Relaxed structures from a DFT study of these cases:
- a 2-atom Cu cluster on monolayer MoSe2
- a single Cu adatom on monolayer MoSe2
- a 3-atom Cu cluster on monolayer MoSe2
- a 4-atom Cu cluster on monolayer MoSe2
- a 5-atom Cu cluster on monolayer MoSe2
- a 6-atom Cu cluster on monolayer MoSe2

They can include metastable forms and reference structures, such as a clean host or a free molecule. Learned potentials proposed many of the starting structures, and made any amorphous part.

A slab (CuMo16Se32, net moment 1 μB), relaxed in r2SCAN+rVV10:
49
Lattice="13.2152 0 0 6.6076 11.4447 0 0 0 21.8" pbc="T T F"
Se 1.665 0.946 2.01
Se 4.957 0.944 2.017
Se 8.247 0.947 2.01
Se 11.564 0.954 2.002
Se 3.3 3.812 1.985
Se 6.612 3.812 1.985
Se 9.912 3.815 2.001
Se 13.215 3.815 2.001
Se 4.956 6.676 1.982
Se 8.264 6.675 1.984
Se 11.563 6.691 2.01
Se 14.863 6.675 1.985
Se 6.608 9.542 1.985
Se 9.92 9.542 2.016
Se 13.208 9.543 2.017
Se 16.518 9.542 1.986
Mo 4.954 2.879 3.638
Mo 3.302 5.721 3.637
Mo 6.609 5.722 3.638
Mo 4.956 8.585 3.638
Mo 8.244 8.575 3.638
Mo 14.881 8.573 3.638
Mo 6.606 -0.001 3.685
Mo 1.656 2.862 3.656
Mo 8.255 2.861 3.656
Mo 11.563 2.861 3.657
Mo 9.908 5.726 3.656
Mo 13.218 5.726 3.655
Mo 11.563 8.585 3.684
Mo 6.609 11.44 3.656
Mo 9.913 11.444 3.684
Mo 16.516 11.441 3.656
Se 1.641 0.96 5.322
Se 8.271 0.96 5.324
Se 11.564 0.951 5.311
Se 3.304 3.829 5.307
Se 6.604 3.827 5.304
Se 9.909 3.817 5.31
Se 13.218 3.817 5.311
Se 4.956 6.676 5.292
Se 8.248 6.673 5.305
Se 11.564 6.663 5.322
Se 14.879 6.67 5.307
Se 6.599 9.528 5.305
Se 16.528 9.528 5.304
Se 4.955 0.977 5.355
Se 9.893 9.526 5.354
Se 13.235 9.525 5.355
Cu 11.563 10.496 6.815

A slab (CuMo16Se32, net moment 1 μB), relaxed in r2SCAN+rVV10:
49
Lattice="13.2152 0 0 6.6076 11.4447 0 0 0 21.8" pbc="T T F"
Se 1.652 0.952 1.986
Se 4.953 0.953 1.993
Se 8.259 0.971 2.03
Se 11.565 0.953 1.993
Se 3.309 3.811 1.991
Se 6.622 3.806 2.03
Se 9.896 3.806 2.03
Se 13.21 3.812 1.991
Se 4.962 6.673 1.992
Se 8.259 6.678 1.993
Se 11.559 6.674 1.991
Se 14.867 6.676 1.991
Se 6.61 9.539 1.987
Se 9.91 9.538 1.986
Se 13.215 9.543 1.991
Se 16.519 9.544 1.992
Mo 1.652 2.86 3.644
Mo 3.305 5.721 3.648
Mo 13.214 5.721 3.649
Mo 4.957 8.584 3.644
Mo 8.26 8.587 3.647
Mo 11.562 8.584 3.645
Mo 14.867 8.585 3.648
Mo 6.611 11.443 3.648
Mo 9.908 11.442 3.647
Mo 4.943 2.845 3.658
Mo 11.576 2.845 3.657
Mo 8.259 2.861 3.701
Mo 6.616 5.741 3.658
Mo 9.904 5.742 3.657
Mo 13.194 11.442 3.657
Mo 16.539 11.442 3.658
Se 4.937 0.943 5.322
Se 11.581 0.944 5.322
Se 1.652 0.953 5.303
Se 3.29 3.816 5.306
Se 13.229 3.815 5.306
Se 4.948 6.687 5.305
Se 8.26 6.696 5.321
Se 11.57 6.688 5.306
Se 14.867 6.676 5.304
Se 6.609 9.538 5.303
Se 9.91 9.539 5.303
Se 13.209 9.526 5.306
Se 16.525 9.525 5.306
Se 8.259 0.871 5.364
Se 6.536 3.855 5.364
Se 9.983 3.856 5.364
Cu 8.259 2.861 6.587

A slab (CuMo16Se32, net moment 1 μB), relaxed in PBEsol:
49
Lattice="13.0708 0 0 6.5354 11.3196 0 0 0 21.5617" pbc="T T F"
Se 1.634 0.941 1.936
Se 4.904 0.945 1.948
Se 11.435 0.944 1.948
Se 3.276 3.768 1.944
Se 13.062 3.769 1.944
Se 4.91 6.598 1.944
Se 8.169 6.601 1.948
Se 11.429 6.598 1.944
Se 14.704 6.603 1.943
Se 6.537 9.434 1.936
Se 9.802 9.434 1.936
Se 13.071 9.442 1.944
Se 16.338 9.442 1.944
Se 8.169 0.969 1.987
Se 6.558 3.76 1.987
Se 9.781 3.76 1.987
Mo 6.519 -0.001 3.62
Mo 9.819 -0.001 3.62
Mo 1.634 2.827 3.601
Mo 4.893 2.816 3.62
Mo 11.446 2.816 3.62
Mo 3.269 5.659 3.606
Mo 6.543 5.675 3.62
Mo 9.796 5.675 3.62
Mo 13.069 5.659 3.606
Mo 4.904 8.491 3.601
Mo 8.169 8.494 3.603
Mo 11.435 8.491 3.601
Mo 14.705 8.492 3.606
Mo 6.539 11.317 3.604
Mo 9.799 11.318 3.603
Mo 8.169 2.83 3.677
Se 1.634 0.941 5.266
Se 4.883 0.932 5.287
Se 8.169 0.854 5.335
Se 11.455 0.933 5.287
Se 3.251 3.775 5.271
Se 6.458 3.818 5.336
Se 9.88 3.818 5.335
Se 13.088 3.774 5.271
Se 4.892 6.617 5.271
Se 8.169 6.625 5.287
Se 11.446 6.617 5.271
Se 14.705 6.603 5.268
Se 6.537 9.434 5.267
Se 9.801 9.434 5.267
Se 13.064 9.418 5.271
Se 16.346 9.418 5.271
Cu 8.169 2.83 6.556

A slab (CuMo16Se32, net moment 1 μB), relaxed in rev-vdW-DF2:
49
Lattice="13.2148 0 0 6.6074 11.4444 0 0 0 21.7994" pbc="T T F"
Se 1.653 0.952 1.969
Se 4.957 0.954 1.98
Se 8.259 0.972 2.015
Se 11.56 0.956 1.98
Se 3.311 3.812 1.976
Se 6.624 3.806 2.014
Se 9.896 3.807 2.015
Se 13.207 3.81 1.976
Se 4.962 6.671 1.976
Se 8.26 6.673 1.98
Se 11.555 6.67 1.975
Se 14.868 6.676 1.975
Se 6.609 9.537 1.968
Se 9.909 9.539 1.968
Se 13.217 9.546 1.976
Se 16.518 9.545 1.976
Mo 1.652 2.859 3.642
Mo 3.305 5.721 3.649
Mo 13.213 5.721 3.646
Mo 4.958 8.585 3.642
Mo 8.259 8.588 3.644
Mo 11.561 8.585 3.64
Mo 14.867 8.585 3.648
Mo 6.611 11.442 3.643
Mo 9.907 11.442 3.646
Mo 4.947 2.849 3.659
Mo 11.571 2.849 3.66
Mo 8.259 2.861 3.706
Mo 6.614 5.735 3.66
Mo 9.905 5.736 3.662
Mo 13.2 11.443 3.661
Mo 16.533 11.443 3.66
Se 4.939 0.945 5.336
Se 11.58 0.944 5.336
Se 1.651 0.952 5.317
Se 3.289 3.814 5.322
Se 13.231 3.817 5.322
Se 4.948 6.689 5.322
Se 8.258 6.696 5.336
Se 11.573 6.691 5.321
Se 14.865 6.676 5.32
Se 6.609 9.539 5.316
Se 9.911 9.536 5.316
Se 13.206 9.522 5.322
Se 16.526 9.523 5.322
Se 8.259 0.878 5.378
Se 6.541 3.853 5.377
Se 9.977 3.852 5.378
Cu 8.259 2.861 6.699

A slab (Cu2Mo16Se32), relaxed in r2SCAN+rVV10:
50
Lattice="13.2152 0 0 6.6076 11.4447 0 0 0 21.8" pbc="T T F"
Se 1.678 0.951 2.022
Se 4.931 0.952 2.024
Se 8.26 0.961 1.963
Se 11.562 0.962 1.961
Se 3.305 3.803 2.026
Se 6.591 3.815 2.001
Se 9.912 3.828 1.992
Se 13.23 3.814 2
Se 4.955 6.668 1.988
Se 8.258 6.689 2.011
Se 11.564 6.689 2.009
Se 14.868 6.665 1.987
Se 6.616 9.521 1.981
Se 13.209 9.521 1.982
Se 16.521 9.528 1.972
Se 9.912 9.563 2.058
Mo 9.912 0.001 3.617
Mo 8.257 2.861 3.639
Mo 11.564 2.859 3.641
Mo 16.518 5.736 3.647
Mo 4.955 8.579 3.638
Mo 14.87 8.577 3.635
Mo 13.236 11.43 3.615
Mo 19.8 11.432 3.614
Mo 3.303 0.019 3.724
Mo 4.961 2.858 3.683
Mo 14.861 2.859 3.68
Mo 6.601 5.723 3.657
Mo 9.912 5.728 3.66
Mo 13.22 5.725 3.655
Mo 8.239 8.591 3.677
Mo 11.585 8.588 3.677
Se 8.274 0.946 5.283
Se 11.549 0.945 5.284
Se 6.628 3.821 5.319
Se 9.911 3.807 5.299
Se 13.195 3.822 5.318
Se 4.949 6.686 5.308
Se 8.25 6.668 5.316
Se 11.574 6.667 5.317
Se 14.87 6.687 5.31
Se 6.577 9.548 5.309
Se 13.248 9.542 5.309
Se 16.518 9.543 5.281
Se 1.566 0.971 5.352
Se 5.042 0.968 5.354
Se 3.301 3.817 5.357
Se 9.913 9.483 5.382
Cu 9.911 11.434 6.749
Cu 3.31 2.24 7.211

A slab (Cu2Mo16Se32), relaxed in r2SCAN+rVV10:
50
Lattice="13.2152 0 0 6.6076 11.4447 0 0 0 21.8" pbc="T T F"
Se 4.949 0.949 1.96
Se 1.645 0.966 2
Se 8.268 0.959 1.971
Se 11.57 0.96 1.987
Se 3.294 3.837 2.023
Se 6.619 3.829 1.981
Se 9.92 3.818 1.987
Se 13.224 3.82 2.023
Se 8.249 6.67 2.01
Se 11.571 6.664 2
Se 14.881 6.657 2.023
Se 6.596 9.531 2.01
Se 9.899 9.53 1.991
Se 13.208 9.534 1.96
Se 16.537 9.539 1.981
Se 4.935 6.664 2.056
Mo 3.304 0.002 3.64
Mo 6.606 -0.001 3.616
Mo 9.915 0.004 3.637
Mo 4.98 2.848 3.614
Mo 8.265 2.863 3.637
Mo 11.553 2.855 3.648
Mo 11.565 8.583 3.64
Mo 14.867 8.612 3.614
Mo 13.211 0.005 3.656
Mo 1.655 2.857 3.681
Mo 6.611 5.702 3.677
Mo 9.913 5.716 3.656
Mo 13.213 5.727 3.681
Mo 16.505 5.715 3.722
Mo 8.254 8.581 3.661
Mo 18.155 8.597 3.677
Se 1.657 0.933 5.32
Se 4.97 0.944 5.285
Se 8.254 0.95 5.281
Se 11.552 0.952 5.31
Se 3.335 3.732 5.35
Se 6.617 3.784 5.311
Se 9.904 3.806 5.31
Se 8.272 6.671 5.318
Se 11.548 6.691 5.32
Se 14.811 6.745 5.35
Se 9.918 9.541 5.301
Se 6.61 9.55 5.318
Se 13.214 9.555 5.285
Se 16.497 9.56 5.311
Se 13.216 3.816 5.362
Se 5.002 6.703 5.386
Cu 3.307 5.725 6.74
Cu 14.573 4.599 7.219

A slab (Cu2Mo16Se32), relaxed in r2SCAN+rVV10:
50
Lattice="13.2152 0 0 6.6076 11.4447 0 0 0 21.8" pbc="T T F"
Se 1.651 0.955 1.983
Se 4.956 0.962 1.988
Se 8.259 0.962 1.987
Se 11.564 0.954 1.983
Se 3.308 3.817 1.994
Se 6.608 3.846 2.048
Se 9.909 3.817 1.994
Se 13.216 3.813 1.983
Se 4.983 6.661 2.048
Se 8.232 6.66 2.048
Se 11.556 6.673 1.988
Se 14.874 6.673 1.988
Se 6.608 9.534 1.994
Se 9.905 9.533 1.988
Se 13.215 9.537 1.988
Se 16.526 9.533 1.987
Mo 3.303 0 3.639
Mo 6.607 0.002 3.644
Mo 9.911 0 3.64
Mo 13.215 0.003 3.643
Mo 11.565 2.859 3.643
Mo 14.865 2.86 3.643
Mo 13.215 5.721 3.639
Mo 11.561 8.582 3.644
Mo 14.869 8.582 3.644
Mo 4.941 2.855 3.659
Mo 8.275 2.854 3.659
Mo 6.607 5.722 3.748
Mo 9.924 5.712 3.659
Mo 16.506 5.712 3.658
Mo 8.257 8.599 3.659
Mo 18.172 8.6 3.659
Se 4.949 0.938 5.304
Se 8.267 0.937 5.306
Se 1.651 0.955 5.298
Se 11.564 0.954 5.299
Se 3.289 3.806 5.317
Se 9.928 3.805 5.317
Se 13.216 3.813 5.298
Se 11.581 6.678 5.304
Se 14.85 6.678 5.304
Se 13.215 9.537 5.297
Se 6.607 9.556 5.317
Se 9.922 9.552 5.304
Se 16.508 9.552 5.306
Se 6.609 3.713 5.365
Se 4.867 6.728 5.365
Se 8.347 6.726 5.365
Cu 6.606 5.723 6.619
Cu 6.613 5.745 8.839

A slab (Cu2Mo16Se32), relaxed in PBEsol:
50
Lattice="13.0708 0 0 6.5354 11.3196 0 0 0 21.5617" pbc="T T F"
Se 4.894 0.941 1.912
Se 8.178 0.948 1.921
Se 11.444 0.95 1.937
Se 6.544 3.789 1.933
Se 9.812 3.776 1.937
Se 9.791 9.426 1.942
Se 13.065 9.428 1.912
Se 16.357 9.432 1.933
Se 1.627 0.96 1.952
Se 3.256 3.804 1.987
Se 13.082 3.78 1.977
Se 4.874 6.587 2.018
Se 8.157 6.596 1.962
Se 11.448 6.589 1.952
Se 14.725 6.577 1.987
Se 6.523 9.425 1.962
Mo 3.268 0.002 3.596
Mo 6.534 -0.001 3.571
Mo 9.807 0.004 3.593
Mo 13.066 0.005 3.612
Mo 1.635 2.826 3.644
Mo 4.926 2.816 3.575
Mo 8.174 2.831 3.593
Mo 11.427 2.824 3.606
Mo 6.54 5.638 3.638
Mo 9.805 5.653 3.612
Mo 13.069 5.663 3.644
Mo 8.164 8.487 3.618
Mo 11.439 8.489 3.596
Mo 14.705 8.517 3.575
Mo 17.956 8.505 3.638
Mo 16.324 5.652 3.704
Se 4.918 0.931 5.249
Se 8.163 0.94 5.243
Se 13.068 9.453 5.249
Se 1.638 0.919 5.284
Se 11.424 0.941 5.272
Se 3.3 3.674 5.328
Se 6.546 3.74 5.277
Se 9.795 3.764 5.272
Se 13.068 3.772 5.329
Se 8.186 6.598 5.282
Se 11.418 6.619 5.284
Se 14.634 6.681 5.328
Se 6.54 9.45 5.282
Se 9.811 9.438 5.263
Se 16.315 9.459 5.277
Se 4.967 6.641 5.356
Cu 3.292 5.673 6.685
Cu 14.417 4.551 7.174

A slab (Cu2Mo16Se32), relaxed in rev-vdW-DF2:
50
Lattice="13.2148 0 0 6.6074 11.4444 0 0 0 21.7994" pbc="T T F"
Se 4.948 0.948 1.944
Se 13.206 9.534 1.944
Se 1.644 0.967 1.985
Se 8.268 0.959 1.956
Se 11.572 0.96 1.972
Se 3.293 3.837 2.006
Se 6.619 3.831 1.965
Se 9.921 3.819 1.972
Se 13.225 3.821 2.006
Se 4.933 6.663 2.041
Se 8.247 6.67 1.997
Se 11.57 6.663 1.986
Se 14.88 6.655 2.007
Se 6.596 9.529 1.997
Se 9.898 9.529 1.977
Se 16.538 9.539 1.964
Mo 3.304 0.001 3.64
Mo 6.605 -0.001 3.615
Mo 9.916 0.005 3.636
Mo 4.981 2.847 3.612
Mo 8.266 2.863 3.636
Mo 11.556 2.857 3.648
Mo 11.564 8.583 3.64
Mo 14.867 8.613 3.612
Mo 13.21 0.004 3.657
Mo 1.654 2.858 3.681
Mo 6.609 5.701 3.679
Mo 9.912 5.716 3.657
Mo 13.213 5.725 3.681
Mo 16.503 5.713 3.725
Mo 8.253 8.58 3.663
Mo 18.153 8.595 3.679
Se 1.657 0.934 5.335
Se 4.97 0.944 5.3
Se 8.254 0.951 5.295
Se 11.553 0.954 5.325
Se 6.617 3.782 5.327
Se 9.906 3.806 5.326
Se 8.27 6.67 5.335
Se 11.548 6.69 5.335
Se 6.608 9.55 5.335
Se 9.918 9.541 5.317
Se 13.214 9.555 5.3
Se 16.495 9.562 5.326
Se 3.339 3.73 5.356
Se 13.221 3.818 5.382
Se 4.997 6.7 5.402
Se 14.811 6.75 5.356
Cu 3.315 5.728 6.829
Cu 14.567 4.594 7.353

A slab (Cu2Mo16Se32), relaxed in PBEsol:
50
Lattice="13.0708 0 0 6.5354 11.3196 0 0 0 21.5617" pbc="T T F"
Se 1.632 0.944 1.933
Se 11.438 0.944 1.933
Se 4.903 0.954 1.939
Se 8.168 0.954 1.939
Se 3.273 3.776 1.947
Se 9.798 3.776 1.947
Se 13.071 3.772 1.933
Se 11.428 6.599 1.939
Se 14.714 6.599 1.939
Se 6.535 9.427 1.947
Se 9.794 9.427 1.939
Se 13.071 9.433 1.938
Se 16.347 9.427 1.939
Se 6.536 3.811 2.011
Se 4.934 6.585 2.01
Se 8.137 6.584 2.011
Mo 3.267 0.001 3.595
Mo 6.535 0.002 3.601
Mo 9.804 0.001 3.595
Mo 13.071 0.003 3.6
Mo 4.885 2.823 3.621
Mo 8.186 2.823 3.621
Mo 11.439 2.829 3.6
Mo 14.702 2.829 3.6
Mo 9.817 5.648 3.621
Mo 16.324 5.649 3.621
Mo 13.071 5.659 3.596
Mo 8.166 8.508 3.621
Mo 11.435 8.489 3.6
Mo 14.707 8.489 3.601
Mo 17.975 8.508 3.621
Mo 6.535 5.66 3.726
Se 1.633 0.944 5.261
Se 4.894 0.923 5.27
Se 8.177 0.923 5.27
Se 11.438 0.944 5.261
Se 6.535 3.655 5.338
Se 3.248 3.762 5.285
Se 9.823 3.762 5.285
Se 13.071 3.772 5.261
Se 11.458 6.607 5.27
Se 14.684 6.606 5.27
Se 4.799 6.662 5.338
Se 8.271 6.662 5.338
Se 9.817 9.45 5.27
Se 13.071 9.433 5.261
Se 16.325 9.45 5.27
Se 6.535 9.456 5.285
Cu 6.535 5.66 6.573
Cu 6.54 5.671 8.794

A slab (Cu2Mo16Se32), relaxed in rev-vdW-DF2:
50
Lattice="13.2148 0 0 6.6074 11.4444 0 0 0 21.7994" pbc="T T F"
Se 1.651 0.954 1.966
Se 4.956 0.962 1.972
Se 8.259 0.962 1.971
Se 11.564 0.954 1.966
Se 3.307 3.817 1.977
Se 6.607 3.848 2.034
Se 9.908 3.817 1.977
Se 13.215 3.813 1.966
Se 4.984 6.66 2.034
Se 8.231 6.659 2.034
Se 11.555 6.673 1.972
Se 14.874 6.672 1.971
Se 6.607 9.534 1.977
Se 9.905 9.532 1.972
Se 13.214 9.537 1.973
Se 16.525 9.532 1.971
Mo 3.303 0 3.639
Mo 6.607 0.003 3.643
Mo 9.912 0 3.639
Mo 13.215 0.003 3.642
Mo 11.565 2.86 3.642
Mo 14.864 2.86 3.642
Mo 13.215 5.722 3.639
Mo 11.561 8.582 3.644
Mo 14.869 8.582 3.643
Mo 4.939 2.855 3.659
Mo 8.275 2.855 3.658
Mo 9.924 5.711 3.659
Mo 16.505 5.711 3.659
Mo 8.256 8.6 3.659
Mo 18.173 8.6 3.659
Mo 6.607 5.722 3.754
Se 4.948 0.937 5.321
Se 8.267 0.938 5.321
Se 1.65 0.955 5.313
Se 11.565 0.955 5.313
Se 3.286 3.805 5.334
Se 9.928 3.805 5.334
Se 13.215 3.813 5.313
Se 11.581 6.677 5.321
Se 14.849 6.678 5.321
Se 13.215 9.537 5.313
Se 6.607 9.557 5.334
Se 9.921 9.552 5.321
Se 16.508 9.551 5.321
Se 6.607 3.709 5.38
Se 4.865 6.728 5.38
Se 8.35 6.728 5.38
Cu 6.607 5.722 6.689
Cu 6.608 5.716 8.941

A slab (Cu3Mo16Se32, net moment 1 μB), relaxed in r2SCAN+rVV10:
51
Lattice="13.2152 0 0 6.6076 11.4447 0 0 0 21.8" pbc="T T F"
Se 1.653 0.951 1.986
Se 4.956 0.962 2.005
Se 8.261 0.963 2.007
Se 11.562 0.953 1.988
Se 3.313 3.804 1.99
Se 6.609 3.826 2.031
Se 9.901 3.807 1.99
Se 13.214 3.812 1.982
Se 4.973 6.673 2.034
Se 8.243 6.672 2.037
Se 11.567 6.682 1.978
Se 14.864 6.682 1.977
Se 6.605 9.544 1.98
Se 9.904 9.535 1.995
Se 13.216 9.546 2
Se 16.528 9.537 1.997
Mo 0 0.001 3.642
Mo 1.65 2.857 3.641
Mo 11.562 2.859 3.641
Mo 9.948 5.706 3.641
Mo 13.215 5.725 3.637
Mo 16.484 5.708 3.638
Mo 11.564 8.579 3.65
Mo 14.869 8.58 3.65
Mo 3.299 0 3.65
Mo 6.607 0.005 3.661
Mo 9.916 -0.001 3.654
Mo 4.947 2.862 3.673
Mo 8.268 2.864 3.674
Mo 6.604 5.692 3.714
Mo 4.974 8.617 3.658
Mo 8.236 8.621 3.653
Se 4.944 0.941 5.317
Se 8.27 0.94 5.319
Se 1.647 0.958 5.302
Se 11.57 0.96 5.305
Se 3.279 3.812 5.313
Se 9.935 3.811 5.318
Se 13.215 3.813 5.291
Se 4.872 6.692 5.324
Se 8.344 6.694 5.331
Se 11.583 6.674 5.303
Se 14.851 6.673 5.302
Se 9.909 9.541 5.311
Se 13.216 9.535 5.307
Se 16.52 9.541 5.315
Se 6.61 9.559 5.339
Se 6.609 3.756 5.381
Cu 6.68 5.526 6.908
Cu 7.686 7.573 7.499
Cu 5.425 7.378 7.592

A slab (Cu3Mo16Se32, net moment 1 μB), relaxed in r2SCAN+rVV10:
51
Lattice="13.2152 0 0 6.6076 11.4447 0 0 0 21.8" pbc="T T F"
Se 4.982 0.949 2.043
Se 1.653 0.956 1.969
Se 8.242 0.952 2.047
Se 11.566 0.955 1.97
Se 3.316 3.817 1.993
Se 6.6 3.817 1.971
Se 9.899 3.813 1.992
Se 13.217 3.824 1.992
Se 4.971 6.676 1.999
Se 8.246 6.67 1.992
Se 11.562 6.685 1.995
Se 14.87 6.688 2
Se 6.606 9.533 1.979
Se 9.918 9.528 1.988
Se 16.51 9.526 1.98
Se 13.217 9.564 2.052
Mo 0.002 0.002 3.629
Mo 1.654 2.853 3.64
Mo 11.565 2.853 3.639
Mo 3.309 5.726 3.649
Mo 9.906 5.726 3.645
Mo 8.255 8.585 3.642
Mo 18.164 8.594 3.645
Mo 9.88 11.43 3.637
Mo 16.558 11.416 3.638
Mo 4.978 2.89 3.662
Mo 8.219 2.899 3.659
Mo 6.609 5.699 3.655
Mo 13.214 5.731 3.652
Mo 11.55 8.579 3.67
Mo 14.884 8.585 3.672
Mo 13.217 11.441 3.738
Se 1.633 0.951 5.297
Se 4.856 0.993 5.339
Se 8.37 0.995 5.337
Se 11.586 0.952 5.294
Se 3.296 3.825 5.306
Se 9.917 3.824 5.3
Se 13.215 3.811 5.293
Se 4.959 6.687 5.307
Se 8.26 6.683 5.306
Se 11.55 6.659 5.314
Se 14.879 6.661 5.313
Se 6.608 9.542 5.293
Se 9.89 9.535 5.311
Se 16.535 9.534 5.327
Se 6.602 3.787 5.392
Se 13.215 9.452 5.377
Cu 13.235 11.435 6.661
Cu 6.548 2.316 7.258
Cu 6.615 0.646 8.855

A slab (Cu3Mo16Se32, net moment 1 μB), relaxed in r2SCAN+rVV10:
51
Lattice="13.2152 0 0 6.6076 11.4447 0 0 0 21.8" pbc="T T F"
Se 1.643 0.947 2.028
Se 4.959 0.951 1.989
Se 8.261 0.952 1.994
Se 11.566 0.958 2.007
Se 3.305 3.819 1.986
Se 6.611 3.816 2
Se 9.916 3.815 2.004
Se 13.207 3.815 1.992
Se 4.955 6.677 1.99
Se 8.263 6.679 2.003
Se 11.562 6.676 1.995
Se 14.864 6.675 1.993
Se 6.614 9.541 2.014
Se 9.909 9.531 1.99
Se 13.212 9.536 1.993
Se 16.52 9.54 1.998
Mo 14.865 2.895 3.647
Mo 3.305 5.721 3.649
Mo 4.949 8.574 3.65
Mo 14.861 8.581 3.65
Mo 6.607 0 3.651
Mo 9.905 0.002 3.654
Mo 4.952 2.86 3.651
Mo 8.261 2.857 3.657
Mo 11.567 2.869 3.667
Mo 6.604 5.726 3.656
Mo 9.917 5.726 3.659
Mo 13.212 5.723 3.652
Mo 8.276 8.582 3.666
Mo 11.562 8.582 3.653
Mo 9.939 11.422 3.65
Mo 19.799 11.439 3.688
Se 1.69 0.977 5.3
Se 4.964 0.953 5.311
Se 8.251 0.951 5.317
Se 11.525 0.972 5.337
Se 3.307 3.823 5.31
Se 6.605 3.814 5.308
Se 9.907 3.82 5.32
Se 13.221 3.825 5.327
Se 4.949 6.67 5.315
Se 8.262 6.67 5.319
Se 11.569 6.679 5.316
Se 14.866 6.676 5.306
Se 6.603 9.495 5.328
Se 9.922 9.536 5.331
Se 13.215 9.536 5.308
Se 16.508 9.529 5.313
Cu 1.219 0.679 7.54
Cu 12.137 0.719 7.588
Cu 6.713 10.125 7.577

A slab (Cu3Mo16Se32, net moment 1 μB), relaxed in r2SCAN+rVV10:
51
Lattice="13.2152 0 0 6.6076 11.4447 0 0 0 21.8" pbc="T T F"
Se 1.64 0.954 1.993
Se 4.955 0.963 1.99
Se 8.27 0.955 1.992
Se 11.56 0.958 1.973
Se 3.302 3.825 1.998
Se 6.61 3.825 1.997
Se 9.922 3.81 1.993
Se 13.205 3.81 1.993
Se 8.252 6.664 1.989
Se 11.563 6.67 1.978
Se 14.873 6.666 1.988
Se 6.587 9.533 2.043
Se 9.913 9.538 1.966
Se 13.215 9.539 1.967
Se 16.542 9.531 2.041
Se 4.956 6.704 2.052
Mo 8.263 2.864 3.649
Mo 14.862 2.866 3.648
Mo 9.914 5.724 3.644
Mo 13.213 5.724 3.644
Mo 8.298 8.567 3.637
Mo 11.565 8.587 3.627
Mo 14.832 8.569 3.637
Mo 9.913 11.433 3.639
Mo 13.213 11.436 3.638
Mo 9.938 0.029 3.658
Mo 13.183 0.033 3.659
Mo 11.565 2.846 3.655
Mo 4.956 2.87 3.652
Mo 6.62 5.719 3.672
Mo 16.506 5.721 3.672
Mo 4.956 8.583 3.738
Se 1.659 0.962 5.301
Se 4.955 0.95 5.294
Se 8.251 0.962 5.303
Se 3.293 3.799 5.316
Se 6.618 3.799 5.317
Se 9.913 3.822 5.308
Se 13.215 3.822 5.31
Se 8.28 6.675 5.314
Se 11.564 6.683 5.293
Se 14.846 6.675 5.315
Se 9.935 9.534 5.298
Se 13.193 9.535 5.298
Se 6.717 9.578 5.34
Se 16.413 9.577 5.34
Se 11.561 0.928 5.384
Se 4.956 6.595 5.383
Cu 4.962 8.59 6.654
Cu 18.152 10.92 7.264
Cu 18.167 9.244 8.848

A slab (Cu3Mo16Se32, net moment 1 μB), relaxed in PBEsol:
51
Lattice="13.0708 0 0 6.5354 11.3196 0 0 0 21.5617" pbc="T T F"
Se 4.903 0.94 1.942
Se 8.173 0.941 1.947
Se 3.267 3.776 1.938
Se 13.06 3.771 1.944
Se 4.902 6.606 1.942
Se 11.435 6.604 1.948
Se 14.7 6.601 1.943
Se 9.797 9.427 1.942
Se 13.065 9.431 1.944
Se 1.625 0.936 1.986
Se 11.445 0.945 1.969
Se 6.54 3.774 1.952
Se 9.81 3.772 1.958
Se 8.173 6.609 1.957
Se 6.542 9.441 1.974
Se 16.34 9.437 1.951
Mo 6.534 -0.001 3.608
Mo 9.798 0.001 3.616
Mo 4.898 2.828 3.608
Mo 8.171 2.825 3.616
Mo 11.443 2.835 3.63
Mo 14.701 2.864 3.608
Mo 3.268 5.659 3.605
Mo 6.532 5.663 3.614
Mo 9.809 5.664 3.618
Mo 13.068 5.659 3.61
Mo 8.186 8.491 3.629
Mo 11.433 8.489 3.611
Mo 14.698 8.486 3.606
Mo 17.964 8.48 3.611
Mo 9.829 11.296 3.612
Mo 19.589 11.317 3.659
Se 4.912 0.943 5.275
Se 8.159 0.94 5.282
Se 1.682 0.973 5.267
Se 11.401 0.96 5.305
Se 3.272 3.784 5.274
Se 6.533 3.772 5.272
Se 9.798 3.779 5.286
Se 13.076 3.785 5.296
Se 4.893 6.595 5.279
Se 8.171 6.595 5.284
Se 11.443 6.607 5.28
Se 14.704 6.602 5.269
Se 6.53 9.39 5.295
Se 9.814 9.431 5.302
Se 13.069 9.431 5.271
Se 16.323 9.423 5.279
Cu 1.251 0.682 7.5
Cu 12.025 0.725 7.54
Cu 6.677 10.005 7.53

A slab (Cu3Mo16Se32, net moment 1 μB), relaxed in rev-vdW-DF2:
51
Lattice="13.2148 0 0 6.6074 11.4444 0 0 0 21.7994" pbc="T T F"
Se 1.647 0.949 2.01
Se 4.96 0.951 1.973
Se 8.261 0.951 1.979
Se 11.565 0.958 1.993
Se 3.305 3.819 1.97
Se 6.61 3.815 1.983
Se 9.916 3.816 1.989
Se 13.205 3.815 1.976
Se 4.954 6.677 1.974
Se 8.263 6.679 1.987
Se 11.562 6.676 1.982
Se 14.863 6.674 1.978
Se 6.614 9.539 1.999
Se 9.909 9.53 1.973
Se 13.21 9.535 1.979
Se 16.518 9.54 1.982
Mo 4.951 2.859 3.65
Mo 14.864 2.894 3.646
Mo 3.305 5.72 3.649
Mo 18.162 8.575 3.65
Mo 9.938 11.422 3.65
Mo 6.606 0 3.651
Mo 9.907 0.001 3.655
Mo 8.261 2.857 3.656
Mo 11.568 2.867 3.667
Mo 6.604 5.725 3.654
Mo 9.917 5.726 3.66
Mo 13.212 5.722 3.653
Mo 8.276 8.583 3.666
Mo 11.56 8.582 3.654
Mo 14.861 8.581 3.651
Mo 19.803 11.441 3.686
Se 1.691 0.978 5.31
Se 4.963 0.953 5.327
Se 8.252 0.952 5.333
Se 11.533 0.968 5.35
Se 3.307 3.823 5.325
Se 6.605 3.814 5.324
Se 9.906 3.819 5.337
Se 13.22 3.825 5.342
Se 4.949 6.67 5.33
Se 8.26 6.67 5.335
Se 11.568 6.679 5.332
Se 14.866 6.675 5.321
Se 6.603 9.501 5.339
Se 9.921 9.536 5.348
Se 13.214 9.535 5.324
Se 16.506 9.529 5.33
Cu 1.258 0.687 7.597
Cu 12.138 0.733 7.647
Cu 6.739 10.103 7.635
